Relaxed structures from a DFT study of the Si vacancy on Rh-terminated Pnma Rh2Si(100)

They can include metastable forms and reference structures, such as a clean host or a free molecule. Learned potentials proposed many of the starting structures, and made any amorphous part.

A slab (Rh52Si31), relaxed in r2SCAN with the first 36 atoms held:
83
Lattice="7.8453 -7.3621 0 7.8453 7.3621 0 0 0 24" pbc="T T F"
Si 2.942 -0.783 6.5
Si 6.865 -0.783 6.5
Si 10.787 -0.783 6.5
Si 14.71 -0.783 6.5
Si 4.903 -4.464 6.789
Si 8.826 -4.464 6.789
Si 4.903 2.898 6.789
Si 8.826 2.898 6.789
Rh 0.981 0.515 7.143
Rh 4.903 0.515 7.143
Rh 8.826 0.515 7.143
Rh 12.749 0.515 7.143
Rh 4.903 -2.239 7.865
Rh 8.826 -2.239 7.865
Rh 12.749 -2.239 7.865
Rh 8.826 5.123 7.865
Rh 6.865 -5.123 8.154
Rh 2.942 2.239 8.154
Rh 6.865 2.239 8.154
Rh 10.787 2.239 8.154
Rh 2.942 -0.515 8.875
Rh 6.865 -0.515 8.875
Rh 10.787 -0.515 8.875
Rh 14.71 -0.515 8.875
Si 6.865 -2.898 9.23
Si 10.787 -2.898 9.23
Si 6.865 4.464 9.23
Si 10.787 4.464 9.23
Si 0.981 0.783 9.519
Si 4.903 0.783 9.519
Si 8.826 0.783 9.519
Si 12.749 0.783 9.519
Rh 4.903 -4.196 9.873
Rh 8.826 -4.196 9.873
Rh 4.903 3.166 9.873
Rh 8.826 3.166 9.873
Rh 4.912 -1.464 10.557
Rh 8.826 -1.467 10.558
Rh 12.74 -1.464 10.557
Rh 8.826 6.018 10.646
Rh 6.906 -5.949 10.903
Rh 2.901 1.414 10.903
Rh 6.865 1.45 10.864
Rh 10.787 1.45 10.864
Rh 6.894 -3.193 11.632
Rh 10.758 -3.193 11.632
Rh 6.883 4.236 11.629
Rh 10.769 4.236 11.629
Si 2.895 -0.758 12.025
Si 6.881 -0.817 11.978
Si 10.771 -0.817 11.978
Si 14.757 -0.758 12.025
Si 4.852 -4.449 12.199
Si 4.954 2.913 12.199
Si 8.826 2.937 12.243
Si 8.826 -4.49 12.308
Rh 4.933 0.462 12.486
Rh 8.826 0.515 12.51
Rh 12.719 0.462 12.486
Rh 0.981 0.59 12.902
Rh 4.93 -2.221 13.307
Rh 12.723 -2.22 13.307
Rh 8.826 -2.136 13.309
Rh 8.826 5.187 13.376
Rh 6.645 -5.211 13.571
Rh 3.162 2.15 13.571
Rh 6.868 2.2 13.615
Rh 10.784 2.2 13.615
Rh 3.055 -0.516 14.337
Rh 14.597 -0.516 14.338
Rh 6.869 -0.461 14.359
Rh 10.783 -0.461 14.359
Si 6.859 -2.983 14.484
Si 10.793 -2.983 14.484
Si 6.867 4.427 14.58
Si 10.785 4.427 14.58
Rh 8.826 -4.392 14.749
Si 4.944 0.997 14.796
Si 8.826 0.968 14.791
Si 12.708 0.997 14.796
Rh 4.872 -4.084 15.325
Rh 8.826 3.236 15.294
Rh 4.935 3.279 15.325

A slab (Rh52Si31), relaxed in r2SCAN with the first 36 atoms held:
83
Lattice="7.8453 -7.3621 0 7.8453 7.3621 0 0 0 24" pbc="T T F"
Si 2.942 -0.783 6.5
Si 6.865 -0.783 6.5
Si 10.787 -0.783 6.5
Si 14.71 -0.783 6.5
Si 4.903 -4.464 6.789
Si 8.826 -4.464 6.789
Si 4.903 2.898 6.789
Si 8.826 2.898 6.789
Rh 0.981 0.515 7.143
Rh 4.903 0.515 7.143
Rh 8.826 0.515 7.143
Rh 12.749 0.515 7.143
Rh 4.903 -2.239 7.865
Rh 8.826 -2.239 7.865
Rh 12.749 -2.239 7.865
Rh 8.826 5.123 7.865
Rh 6.865 -5.123 8.154
Rh 2.942 2.239 8.154
Rh 6.865 2.239 8.154
Rh 10.787 2.239 8.154
Rh 2.942 -0.515 8.875
Rh 6.865 -0.515 8.875
Rh 10.787 -0.515 8.875
Rh 14.71 -0.515 8.875
Si 6.865 -2.898 9.23
Si 10.787 -2.898 9.23
Si 6.865 4.464 9.23
Si 10.787 4.464 9.23
Si 0.981 0.783 9.519
Si 4.903 0.783 9.519
Si 8.826 0.783 9.519
Si 12.749 0.783 9.519
Rh 4.903 -4.196 9.873
Rh 8.826 -4.196 9.873
Rh 4.903 3.166 9.873
Rh 8.826 3.166 9.873
Rh 8.833 -1.45 10.542
Rh 12.742 -1.45 10.542
Rh 4.917 -1.454 10.555
Rh 8.812 5.908 10.554
Rh 6.855 -5.91 10.849
Rh 2.942 1.461 10.839
Rh 6.874 1.452 10.85
Rh 10.787 1.44 10.854
Rh 6.877 -3.169 11.621
Rh 10.787 -3.168 11.618
Rh 6.852 4.193 11.621
Rh 10.787 4.233 11.627
Si 2.942 -0.763 11.936
Si 6.895 -0.812 12.014
Si 14.679 -0.812 12.014
Si 10.787 -0.85 12.079
Si 4.898 -4.403 12.245
Si 8.831 2.959 12.245
Si 8.848 -4.37 12.368
Si 4.881 2.993 12.369
Rh 0.965 0.533 12.466
Rh 4.919 0.533 12.466
Rh 8.839 0.527 12.488
Rh 12.736 0.527 12.488
Rh 4.92 -2.154 13.311
Rh 8.818 -2.107 13.269
Rh 12.756 -2.106 13.269
Rh 8.809 5.209 13.31
Rh 6.808 -5.183 13.583
Rh 2.942 2.152 13.576
Rh 6.922 2.178 13.584
Rh 10.787 2.23 13.574
Rh 2.942 -0.451 14.303
Rh 6.881 -0.436 14.372
Rh 14.694 -0.435 14.373
Rh 10.787 -0.338 14.396
Si 6.871 -2.918 14.498
Si 6.858 4.444 14.497
Si 10.787 4.442 14.506
Si 8.812 -6.431 14.759
Si 4.917 0.93 14.759
Si 8.836 0.998 14.786
Si 12.739 0.997 14.785
Rh 8.816 -4.153 15.065
Rh 4.913 3.209 15.063
Rh 4.902 -4.083 15.259
Rh 8.826 3.28 15.259

A slab (Rh52Si31), relaxed in r2SCAN with the first 36 atoms held:
83
Lattice="7.8453 -7.3621 0 7.8453 7.3621 0 0 0 24" pbc="T T F"
Si 2.942 -0.783 6.5
Si 6.865 -0.783 6.5
Si 10.787 -0.783 6.5
Si 14.71 -0.783 6.5
Si 4.903 -4.464 6.789
Si 8.826 -4.464 6.789
Si 4.903 2.898 6.789
Si 8.826 2.898 6.789
Rh 0.981 0.515 7.143
Rh 4.903 0.515 7.143
Rh 8.826 0.515 7.143
Rh 12.749 0.515 7.143
Rh 4.903 -2.239 7.865
Rh 8.826 -2.239 7.865
Rh 12.749 -2.239 7.865
Rh 8.826 5.123 7.865
Rh 6.865 -5.123 8.154
Rh 2.942 2.239 8.154
Rh 6.865 2.239 8.154
Rh 10.787 2.239 8.154
Rh 2.942 -0.515 8.875
Rh 6.865 -0.515 8.875
Rh 10.787 -0.515 8.875
Rh 14.71 -0.515 8.875
Si 6.865 -2.898 9.23
Si 10.787 -2.898 9.23
Si 6.865 4.464 9.23
Si 10.787 4.464 9.23
Si 0.981 0.783 9.519
Si 4.903 0.783 9.519
Si 8.826 0.783 9.519
Si 12.749 0.783 9.519
Rh 4.903 -4.196 9.873
Rh 8.826 -4.196 9.873
Rh 4.903 3.166 9.873
Rh 8.826 3.166 9.873
Rh 8.826 -1.455 10.554
Rh 12.748 -1.455 10.554
Rh 4.897 -1.429 10.58
Rh 8.832 5.934 10.58
Rh 2.942 1.388 10.817
Rh 6.882 -5.922 10.868
Rh 6.847 1.44 10.869
Rh 10.787 1.46 10.861
Rh 6.864 -3.156 11.629
Rh 10.787 -3.155 11.619
Rh 6.866 4.207 11.629
Rh 10.787 4.228 11.634
Si 6.874 -0.785 11.94
Si 14.701 -0.785 11.94
Si 10.787 -0.789 11.979
Si 2.942 -0.749 11.99
Si 8.806 -4.47 12.29
Si 4.909 -4.433 12.255
Si 4.924 2.892 12.289
Si 8.82 2.929 12.255
Rh 8.837 0.519 12.495
Rh 12.738 0.518 12.495
Rh 0.94 0.439 12.637
Rh 4.944 0.439 12.637
Rh 8.819 -2.183 13.304
Rh 12.755 -2.183 13.304
Rh 2.943 2.087 13.345
Rh 4.892 -2.192 13.356
Rh 8.837 5.171 13.356
Rh 6.855 -5.189 13.588
Rh 6.874 2.173 13.588
Rh 10.787 2.216 13.622
Rh 6.92 -0.52 14.279
Rh 14.654 -0.52 14.279
Si 10.787 -2.884 14.431
Rh 2.942 -0.52 14.37
Rh 10.787 -0.434 14.351
Si 6.873 -2.981 14.509
Si 6.856 4.381 14.509
Si 10.787 4.408 14.617
Si 8.804 0.973 14.782
Si 12.771 0.973 14.782
Rh 9.062 -4.265 15.127
Rh 4.667 3.098 15.129
Rh 4.929 -4.121 15.29
Rh 8.8 3.241 15.29
Si 2.942 1.535 15.577

A slab (Rh52Si31), relaxed in r2SCAN with the first 36 atoms held:
83
Lattice="7.8453 -7.3621 0 7.8453 7.3621 0 0 0 24" pbc="T T F"
Si 2.942 -0.783 6.5
Si 6.865 -0.783 6.5
Si 10.787 -0.783 6.5
Si 14.71 -0.783 6.5
Si 4.903 -4.464 6.789
Si 8.826 -4.464 6.789
Si 4.903 2.898 6.789
Si 8.826 2.898 6.789
Rh 0.981 0.515 7.143
Rh 4.903 0.515 7.143
Rh 8.826 0.515 7.143
Rh 12.749 0.515 7.143
Rh 4.903 -2.239 7.865
Rh 8.826 -2.239 7.865
Rh 12.749 -2.239 7.865
Rh 8.826 5.123 7.865
Rh 6.865 -5.123 8.154
Rh 2.942 2.239 8.154
Rh 6.865 2.239 8.154
Rh 10.787 2.239 8.154
Rh 2.942 -0.515 8.875
Rh 6.865 -0.515 8.875
Rh 10.787 -0.515 8.875
Rh 14.71 -0.515 8.875
Si 6.865 -2.898 9.23
Si 10.787 -2.898 9.23
Si 6.865 4.464 9.23
Si 10.787 4.464 9.23
Si 0.981 0.783 9.519
Si 4.903 0.783 9.519
Si 8.826 0.783 9.519
Si 12.749 0.783 9.519
Rh 4.903 -4.196 9.873
Rh 8.826 -4.196 9.873
Rh 4.903 3.166 9.873
Rh 8.826 3.166 9.873
Rh 4.918 -1.453 10.548
Rh 8.815 -1.469 10.558
Rh 12.737 -1.462 10.561
Rh 8.828 6.02 10.589
Rh 6.932 -5.968 10.928
Rh 2.888 1.388 10.93
Rh 6.87 1.449 10.861
Rh 10.778 1.452 10.851
Rh 6.877 -3.207 11.634
Rh 10.768 -3.182 11.645
Rh 6.867 4.224 11.603
Rh 10.786 4.229 11.597
Si 6.854 -0.842 12.02
Si 10.771 -0.804 11.95
Si 2.897 -0.795 12.089
Si 14.788 -0.771 12.073
Si 4.949 2.923 12.194
Si 8.831 -4.469 12.292
Si 4.832 -4.404 12.285
Si 8.843 2.95 12.274
Rh 4.933 0.484 12.495
Rh 8.814 0.512 12.497
Rh 12.733 0.467 12.475
Rh 1.008 0.658 12.999
Rh 8.835 5.235 13.152
Rh 12.746 -2.211 13.34
Rh 4.921 -2.143 13.267
Rh 8.813 -2.128 13.3
Rh 6.659 -5.239 13.578
Rh 3.177 2.162 13.586
Rh 10.731 2.178 13.608
Rh 6.874 2.217 13.653
Rh 10.77 -0.447 14.324
Si 6.83 -2.97 14.442
Rh 3.047 -0.488 14.431
Rh 6.879 -0.437 14.386
Si 10.782 -2.966 14.483
Rh 14.674 -0.547 14.45
Si 6.799 4.407 14.639
Rh 8.82 -4.376 14.739
Si 4.953 1.003 14.822
Si 8.823 1.04 14.768
Si 12.71 0.974 14.785
Rh 4.824 -4.099 15.141
Rh 8.861 3.501 15.18
Si 8.907 5.983 15.313
Rh 4.892 3.279 15.377

A slab (Rh52Si31), relaxed in r2SCAN with the first 36 atoms held:
83
Lattice="7.8453 -7.3621 0 7.8453 7.3621 0 0 0 24" pbc="T T F"
Si 2.942 -0.783 6.5
Si 6.865 -0.783 6.5
Si 10.787 -0.783 6.5
Si 14.71 -0.783 6.5
Si 4.903 -4.464 6.789
Si 8.826 -4.464 6.789
Si 4.903 2.898 6.789
Si 8.826 2.898 6.789
Rh 0.981 0.515 7.143
Rh 4.903 0.515 7.143
Rh 8.826 0.515 7.143
Rh 12.749 0.515 7.143
Rh 4.903 -2.239 7.865
Rh 8.826 -2.239 7.865
Rh 12.749 -2.239 7.865
Rh 8.826 5.123 7.865
Rh 6.865 -5.123 8.154
Rh 2.942 2.239 8.154
Rh 6.865 2.239 8.154
Rh 10.787 2.239 8.154
Rh 2.942 -0.515 8.875
Rh 6.865 -0.515 8.875
Rh 10.787 -0.515 8.875
Rh 14.71 -0.515 8.875
Si 6.865 -2.898 9.23
Si 10.787 -2.898 9.23
Si 6.865 4.464 9.23
Si 10.787 4.464 9.23
Si 0.981 0.783 9.519
Si 4.903 0.783 9.519
Si 8.826 0.783 9.519
Si 12.749 0.783 9.519
Rh 4.903 -4.196 9.873
Rh 8.826 -4.196 9.873
Rh 4.903 3.166 9.873
Rh 8.826 3.166 9.873
Rh 4.896 -1.461 10.553
Rh 8.822 -1.468 10.558
Rh 12.751 -1.44 10.57
Rh 8.831 5.946 10.59
Rh 6.894 -5.93 10.893
Rh 2.899 1.434 10.883
Rh 6.871 1.449 10.858
Rh 10.791 1.438 10.871
Rh 6.868 -3.163 11.624
Rh 10.783 -3.148 11.634
Rh 6.87 4.206 11.618
Rh 10.784 4.189 11.627
Si 2.922 -0.783 11.967
Si 6.849 -0.8 11.977
Si 10.804 -0.789 11.98
Si 14.725 -0.775 11.962
Si 8.828 -4.539 12.229
Si 8.819 2.865 12.216
Si 4.921 -4.436 12.293
Si 4.889 2.94 12.265
Rh 4.906 0.529 12.48
Rh 8.817 0.453 12.5
Rh 12.76 0.523 12.549
Rh 0.976 0.456 12.713
Rh 12.795 -2.162 13.306
Rh 4.865 -2.139 13.263
Rh 8.822 5.135 13.32
Rh 8.828 -2.359 13.437
Rh 6.912 -5.134 13.59
Rh 2.952 2.217 13.587
Rh 6.876 2.188 13.605
Rh 10.749 2.165 13.611
Rh 2.973 -0.492 14.305
Rh 6.841 -0.466 14.346
Si 6.792 -2.903 14.427
Rh 14.773 -0.574 14.356
Rh 10.729 -0.514 14.357
Si 10.882 -2.952 14.455
Si 10.765 4.423 14.527
Si 6.89 4.401 14.578
Si 12.582 0.867 14.849
Si 4.864 0.98 14.772
Si 8.796 0.968 14.774
Rh 4.925 -4.103 15.148
Rh 8.827 3.237 15.302
Rh 4.922 3.251 15.265
Rh 6.535 -6.033 16.037

A slab (Rh52Si31), relaxed in r2SCAN with the first 36 atoms held:
83
Lattice="7.8453 -7.3621 0 7.8453 7.3621 0 0 0 24" pbc="T T F"
Si 2.942 -0.783 6.5
Si 6.865 -0.783 6.5
Si 10.787 -0.783 6.5
Si 14.71 -0.783 6.5
Si 4.903 -4.464 6.789
Si 8.826 -4.464 6.789
Si 4.903 2.898 6.789
Si 8.826 2.898 6.789
Rh 0.981 0.515 7.143
Rh 4.903 0.515 7.143
Rh 8.826 0.515 7.143
Rh 12.749 0.515 7.143
Rh 4.903 -2.239 7.865
Rh 8.826 -2.239 7.865
Rh 12.749 -2.239 7.865
Rh 8.826 5.123 7.865
Rh 6.865 -5.123 8.154
Rh 2.942 2.239 8.154
Rh 6.865 2.239 8.154
Rh 10.787 2.239 8.154
Rh 2.942 -0.515 8.875
Rh 6.865 -0.515 8.875
Rh 10.787 -0.515 8.875
Rh 14.71 -0.515 8.875
Si 6.865 -2.898 9.23
Si 10.787 -2.898 9.23
Si 6.865 4.464 9.23
Si 10.787 4.464 9.23
Si 0.981 0.783 9.519
Si 4.903 0.783 9.519
Si 8.826 0.783 9.519
Si 12.749 0.783 9.519
Rh 4.903 -4.196 9.873
Rh 8.826 -4.196 9.873
Rh 4.903 3.166 9.873
Rh 8.826 3.166 9.873
Rh 12.746 -1.455 10.572
Rh 4.918 -1.45 10.564
Rh 8.825 -1.429 10.557
Rh 8.815 5.927 10.565
Rh 6.856 -5.935 10.874
Rh 6.855 1.447 10.871
Rh 10.787 1.427 10.872
Rh 2.949 1.461 10.853
Rh 6.887 -3.183 11.606
Rh 10.769 -3.135 11.613
Rh 6.884 4.171 11.627
Rh 10.794 4.219 11.618
Si 2.935 -0.769 11.922
Si 6.892 -0.823 12.042
Si 10.743 -0.822 12.108
Si 14.712 -0.819 12.052
Si 4.905 -4.462 12.22
Si 4.886 2.95 12.222
Si 8.821 2.965 12.285
Si 8.853 -4.364 12.38
Rh 4.914 0.483 12.512
Rh 12.732 0.46 12.524
Rh 0.986 0.567 12.54
Rh 8.797 0.59 12.529
Rh 4.95 -2.217 13.302
Rh 12.783 -2.235 13.338
Rh 8.777 -2.075 13.264
Rh 8.832 5.224 13.273
Rh 3.049 2.222 13.513
Rh 6.764 -5.193 13.588
Rh 10.811 2.227 13.577
Rh 6.629 2.258 13.775
Rh 2.968 -0.555 14.291
Rh 6.855 -0.419 14.414
Rh 14.711 -0.433 14.413
Rh 10.726 -0.326 14.419
Si 6.87 -2.924 14.526
Si 10.82 4.422 14.525
Si 6.914 4.502 14.459
Si 8.764 1.037 14.802
Si 12.719 0.979 14.807
Rh 8.86 -4.217 14.939
Si 1.028 0.799 14.894
Si 4.862 0.877 14.852
Rh 8.821 3.307 15.214
Rh 4.908 -4.098 15.307
Rh 2.974 1.622 15.992

A slab (Rh52Si31), relaxed in r2SCAN with the first 36 atoms held:
83
Lattice="7.8453 -7.3621 0 7.8453 7.3621 0 0 0 24" pbc="T T F"
Si 2.942 -0.783 6.5
Si 6.865 -0.783 6.5
Si 10.787 -0.783 6.5
Si 14.71 -0.783 6.5
Si 4.903 -4.464 6.789
Si 8.826 -4.464 6.789
Si 4.903 2.898 6.789
Si 8.826 2.898 6.789
Rh 0.981 0.515 7.143
Rh 4.903 0.515 7.143
Rh 8.826 0.515 7.143
Rh 12.749 0.515 7.143
Rh 4.903 -2.239 7.865
Rh 8.826 -2.239 7.865
Rh 12.749 -2.239 7.865
Rh 8.826 5.123 7.865
Rh 6.865 -5.123 8.154
Rh 2.942 2.239 8.154
Rh 6.865 2.239 8.154
Rh 10.787 2.239 8.154
Rh 2.942 -0.515 8.875
Rh 6.865 -0.515 8.875
Rh 10.787 -0.515 8.875
Rh 14.71 -0.515 8.875
Si 6.865 -2.898 9.23
Si 10.787 -2.898 9.23
Si 6.865 4.464 9.23
Si 10.787 4.464 9.23
Si 0.981 0.783 9.519
Si 4.903 0.783 9.519
Si 8.826 0.783 9.519
Si 12.749 0.783 9.519
Rh 4.903 -4.196 9.873
Rh 8.826 -4.196 9.873
Rh 4.903 3.166 9.873
Rh 8.826 3.166 9.873
Rh 4.909 -1.46 10.557
Rh 8.833 -1.457 10.558
Rh 12.745 -1.45 10.557
Rh 8.824 6.021 10.644
Rh 2.902 1.401 10.838
Rh 6.883 -5.944 10.901
Rh 10.788 1.439 10.865
Rh 6.883 1.45 10.862
Rh 6.875 -3.188 11.626
Rh 10.778 -3.169 11.595
Rh 6.894 4.236 11.625
Rh 10.767 4.268 11.635
Si 6.918 -0.83 12.005
Si 14.708 -0.768 12.019
Si 10.767 -0.875 12.115
Si 2.885 -0.725 12.073
Si 4.848 -4.416 12.208
Si 8.832 2.941 12.239
Si 8.846 -4.455 12.312
Si 4.968 2.976 12.254
Rh 4.95 0.477 12.462
Rh 8.847 0.516 12.521
Rh 12.693 0.467 12.506
Rh 0.93 0.57 12.831
Rh 4.908 -2.17 13.339
Rh 8.822 -2.181 13.292
Rh 12.739 -2.226 13.319
Rh 3.088 2.157 13.382
Rh 8.827 5.216 13.384
Rh 6.627 -5.191 13.578
Rh 6.893 2.215 13.628
Rh 10.779 2.258 13.6
Rh 14.59 -0.501 14.333
Rh 6.944 -0.475 14.373
Rh 10.767 -0.338 14.426
Si 6.844 -2.951 14.534
Rh 3.044 -0.411 14.453
Si 6.844 4.445 14.58
Si 10.775 4.463 14.583
Rh 8.791 -4.438 14.757
Si 5.053 0.859 14.782
Si 8.845 1.027 14.808
Si 12.699 1.016 14.816
Rh 4.78 3.083 15.229
Rh 4.861 -4.058 15.345
Rh 8.815 3.293 15.317
Si 2.811 1.78 15.633

A slab (Rh78Si48), relaxed in r2SCAN with the first 54 atoms held:
126
Lattice="11.768 -7.3621 0 11.768 7.3621 0 0 0 24" pbc="T T F"
Si 2.942 -0.783 6.5
Si 6.865 -0.783 6.5
Si 10.787 -0.783 6.5
Si 14.71 -0.783 6.5
Si 18.633 -0.783 6.5
Si 10.787 6.579 6.5
Si 8.826 -4.464 6.789
Si 12.749 -4.464 6.789
Si 4.903 2.898 6.789
Si 8.826 2.898 6.789
Si 12.749 2.898 6.789
Si 16.671 2.898 6.789
Rh 0.981 0.515 7.143
Rh 4.903 0.515 7.143
Rh 8.826 0.515 7.143
Rh 12.749 0.515 7.143
Rh 16.671 0.515 7.143
Rh 20.594 0.515 7.143
Rh 4.903 -2.239 7.865
Rh 8.826 -2.239 7.865
Rh 12.749 -2.239 7.865
Rh 16.671 -2.239 7.865
Rh 8.826 5.123 7.865
Rh 12.749 5.123 7.865
Rh 10.787 -5.123 8.154
Rh 14.71 -5.123 8.154
Rh 6.865 2.239 8.154
Rh 10.787 2.239 8.154
Rh 14.71 2.239 8.154
Rh 18.633 2.239 8.154
Rh 2.942 -0.515 8.875
Rh 6.865 -0.515 8.875
Rh 10.787 -0.515 8.875
Rh 14.71 -0.515 8.875
Rh 18.633 -0.515 8.875
Rh 22.555 -0.515 8.875
Si 6.865 -2.898 9.23
Si 10.787 -2.898 9.23
Si 14.71 -2.898 9.23
Si 18.633 -2.898 9.23
Si 10.787 4.464 9.23
Si 14.71 4.464 9.23
Si 12.749 -6.579 9.519
Si 4.903 0.783 9.519
Si 8.826 0.783 9.519
Si 12.749 0.783 9.519
Si 16.671 0.783 9.519
Si 20.594 0.783 9.519
Rh 8.826 -4.196 9.873
Rh 12.749 -4.196 9.873
Rh 16.671 -4.196 9.873
Rh 8.826 3.166 9.873
Rh 12.749 3.166 9.873
Rh 16.671 3.166 9.873
Rh 4.903 -1.449 10.564
Rh 8.826 -1.449 10.564
Rh 12.749 -1.449 10.564
Rh 16.671 -1.449 10.564
Rh 20.594 -1.449 10.564
Rh 12.749 5.913 10.564
Rh 10.787 -5.914 10.871
Rh 2.942 1.448 10.871
Rh 6.865 1.448 10.871
Rh 10.787 1.448 10.871
Rh 14.71 1.448 10.871
Rh 18.633 1.448 10.871
Rh 6.865 -3.158 11.633
Rh 10.787 -3.158 11.633
Rh 14.71 -3.158 11.633
Rh 6.865 4.204 11.633
Rh 10.787 4.204 11.633
Rh 14.71 4.204 11.633
Si 2.942 -0.794 11.997
Si 6.865 -0.794 11.997
Si 10.787 -0.794 11.997
Si 14.71 -0.794 11.997
Si 18.633 -0.794 11.997
Si 10.787 6.568 11.997
Si 8.826 -4.444 12.241
Si 12.749 -4.444 12.241
Si 4.903 2.918 12.241
Si 8.826 2.918 12.241
Si 12.749 2.918 12.241
Si 16.671 2.918 12.241
Rh 0.981 0.516 12.516
Rh 4.903 0.516 12.516
Rh 8.826 0.516 12.516
Rh 12.749 0.516 12.516
Rh 16.671 0.516 12.516
Rh 20.594 0.516 12.516
Rh 4.903 -2.188 13.333
Rh 8.826 -2.189 13.333
Rh 12.749 -2.189 13.333
Rh 16.671 -2.189 13.333
Rh 8.826 5.174 13.333
Rh 12.749 5.174 13.333
Rh 10.787 -5.159 13.634
Rh 14.71 -5.159 13.634
Rh 6.865 2.203 13.634
Rh 10.787 2.203 13.634
Rh 14.71 2.203 13.634
Rh 18.633 2.203 13.634
Rh 2.942 -0.452 14.369
Rh 6.865 -0.452 14.369
Rh 10.787 -0.452 14.369
Rh 14.71 -0.452 14.369
Rh 18.633 -0.452 14.369
Rh 22.555 -0.452 14.369
Si 6.865 -2.929 14.547
Si 10.787 -2.929 14.547
Si 14.71 -2.929 14.547
Si 18.633 -2.929 14.547
Si 10.787 4.433 14.547
Si 14.71 4.433 14.547
Si 12.749 -6.36 14.785
Si 4.903 1.002 14.785
Si 8.826 1.002 14.785
Si 12.749 1.002 14.785
Si 16.671 1.002 14.785
Si 20.594 1.002 14.785
Rh 8.826 -4.096 15.299
Rh 12.749 -4.096 15.299
Rh 16.671 -4.096 15.299
Rh 8.826 3.266 15.299
Rh 12.749 3.266 15.299
Rh 16.671 3.266 15.299

A slab (Rh78Si47), relaxed in r2SCAN with the first 54 atoms held:
125
Lattice="11.768 -7.3621 0 11.768 7.3621 0 0 0 24" pbc="T T F"
Si 2.942 -0.783 6.5
Si 6.865 -0.783 6.5
Si 10.787 -0.783 6.5
Si 14.71 -0.783 6.5
Si 18.633 -0.783 6.5
Si 10.787 6.579 6.5
Si 8.826 -4.464 6.789
Si 12.749 -4.464 6.789
Si 4.903 2.898 6.789
Si 8.826 2.898 6.789
Si 12.749 2.898 6.789
Si 16.671 2.898 6.789
Rh 0.981 0.515 7.143
Rh 4.903 0.515 7.143
Rh 8.826 0.515 7.143
Rh 12.749 0.515 7.143
Rh 16.671 0.515 7.143
Rh 20.594 0.515 7.143
Rh 4.903 -2.239 7.865
Rh 8.826 -2.239 7.865
Rh 12.749 -2.239 7.865
Rh 16.671 -2.239 7.865
Rh 8.826 5.123 7.865
Rh 12.749 5.123 7.865
Rh 10.787 -5.123 8.154
Rh 14.71 -5.123 8.154
Rh 6.865 2.239 8.154
Rh 10.787 2.239 8.154
Rh 14.71 2.239 8.154
Rh 18.633 2.239 8.154
Rh 2.942 -0.515 8.875
Rh 6.865 -0.515 8.875
Rh 10.787 -0.515 8.875
Rh 14.71 -0.515 8.875
Rh 18.633 -0.515 8.875
Rh 22.555 -0.515 8.875
Si 6.865 -2.898 9.23
Si 10.787 -2.898 9.23
Si 14.71 -2.898 9.23
Si 18.633 -2.898 9.23
Si 10.787 4.464 9.23
Si 14.71 4.464 9.23
Si 12.749 -6.579 9.519
Si 4.903 0.783 9.519
Si 8.826 0.783 9.519
Si 12.749 0.783 9.519
Si 16.671 0.783 9.519
Si 20.594 0.783 9.519
Rh 8.826 -4.196 9.873
Rh 12.749 -4.196 9.873
Rh 16.671 -4.196 9.873
Rh 8.826 3.166 9.873
Rh 12.749 3.166 9.873
Rh 16.671 3.166 9.873
Rh 4.903 -1.458 10.553
Rh 8.834 -1.454 10.565
Rh 12.749 -1.459 10.563
Rh 16.663 -1.454 10.565
Rh 20.595 -1.458 10.553
Rh 12.749 6.013 10.645
Rh 10.827 -5.947 10.908
Rh 2.902 1.415 10.908
Rh 6.866 1.44 10.867
Rh 18.631 1.44 10.867
Rh 10.782 1.453 10.867
Rh 14.715 1.453 10.867
Rh 6.858 -3.172 11.616
Rh 10.812 -3.174 11.639
Rh 14.685 -3.174 11.639
Rh 6.872 4.189 11.616
Rh 10.796 4.231 11.637
Rh 14.702 4.231 11.637
Si 2.897 -0.759 12.027
Si 6.887 -0.823 12.001
Si 10.782 -0.791 11.977
Si 14.715 -0.791 11.977
Si 18.611 -0.823 12.002
Si 10.832 6.603 12.027
Si 8.785 -4.459 12.2
Si 4.944 2.903 12.2
Si 8.838 2.915 12.235
Si 16.66 2.915 12.235
Si 12.749 -4.476 12.309
Si 12.749 2.946 12.251
Rh 4.936 0.461 12.494
Rh 8.824 0.513 12.514
Rh 12.749 0.524 12.505
Rh 16.674 0.513 12.514
Rh 20.561 0.461 12.494
Rh 0.981 0.603 12.899
Rh 4.933 -2.215 13.32
Rh 8.824 -2.209 13.316
Rh 16.674 -2.21 13.316
Rh 12.749 -2.124 13.314
Rh 8.796 5.147 13.32
Rh 12.749 5.198 13.373
Rh 10.567 -5.203 13.576
Rh 14.93 -5.203 13.576
Rh 6.867 2.193 13.638
Rh 10.786 2.202 13.616
Rh 14.712 2.202 13.616
Rh 18.63 2.193 13.638
Rh 3.05 -0.51 14.34
Rh 10.778 -0.453 14.349
Rh 14.72 -0.453 14.349
Rh 22.448 -0.51 14.34
Rh 6.88 -0.465 14.381
Rh 18.617 -0.465 14.381
Si 10.783 -2.971 14.487
Si 14.715 -2.971 14.487
Si 6.864 -2.937 14.558
Si 18.633 -2.937 14.558
Si 10.786 4.426 14.568
Si 14.712 4.426 14.568
Rh 12.749 -4.385 14.75
Si 4.946 1.003 14.799
Si 8.827 0.996 14.786
Si 12.749 0.969 14.783
Si 16.671 0.996 14.786
Si 20.551 1.003 14.799
Rh 8.797 -4.076 15.33
Rh 16.7 -4.076 15.331
Rh 12.749 3.238 15.282
Rh 8.833 3.257 15.303
Rh 16.665 3.258 15.303
